Relaxed structures from a DFT study of the aqueous cleavage of the In-O bond of In(OH)F(H2O)-OIn(OH)2(H2O) (a cluster model of In2O3) by acid hydrolysis with H3O⁺; 3 further explicit waters, hydrolysis

They can include metastable forms and fragments. Learned potentials proposed many of the starting structures.

The reactants' complex (1 F, 16 H, 2 In and 10 O atoms, charge +1, singlet), relaxed in B3LYP-D4 in a continuum of water:
29
pbc="F F F"
O -1.939 -0.677 1.016
In -1.918 0.893 -0.354
O -3.335 2.353 -0.351
O -1.404 0.176 -2.242
O 0.073 1.463 0.182
In 1.645 0.012 -0.048
O 0.312 -1.751 0.126
O 3.062 1.778 -0.215
F 3.284 -1.162 -0.379
O 1.2 0.243 -2.22
O 1.872 0.006 2.162
O -0.516 -0.139 3.22
O -0.696 -2.429 -2.268
H -2.777 -1.164 1.055
H -3.736 2.41 0.531
H -1.899 0.603 -2.957
H -0.556 -1.473 0.549
H 0.032 -2.1 -0.767
H 3.895 1.675 0.277
H 2.676 2.616 0.094
H 0.098 1.863 1.066
H 0.192 0.248 -2.346
H 1.54 -0.489 -2.76
H 2.397 -0.741 2.494
H 0.967 -0.051 2.617
H -1.124 -0.312 2.448
H -0.805 0.708 3.594
H -1.444 -3.038 -2.176
H -1.096 -1.524 -2.347

The products' complex (1 F, 16 H, 2 In and 10 O atoms, charge +1, singlet), relaxed in B3LYP-D4 in a continuum of water:
29
pbc="F F F"
O -1.524 -0.274 1.2
In -1.951 0.852 -0.488
O -3.781 1.689 -0.804
O -1.198 -0.123 -2.158
O -0.519 2.435 -0.11
In 1.999 -0.457 0.015
O 0.38 -1.823 0.39
O 1.835 1.606 0.112
F 3.734 -1.414 -0.391
O 1.368 -0.393 -2.111
O 2.355 -0.495 2.225
O 0.137 0.55 3.154
O -0.909 -2.769 -1.727
H -2.318 -0.702 1.557
H -4.128 2.036 0.033
H -1.582 0.219 -2.98
H -0.4 -1.295 0.776
H 0 -2.262 -0.429
H 2.202 1.941 0.945
H 0.476 2.103 -0.02
H -0.529 3.133 -0.784
H 0.364 -0.226 -2.191
H 1.809 0.314 -2.61
H 2.467 -1.389 2.589
H 1.532 -0.104 2.666
H -0.521 0.317 2.444
H 0.187 1.518 3.154
H -0.37 -3.146 -2.439
H -1.115 -1.842 -2.017
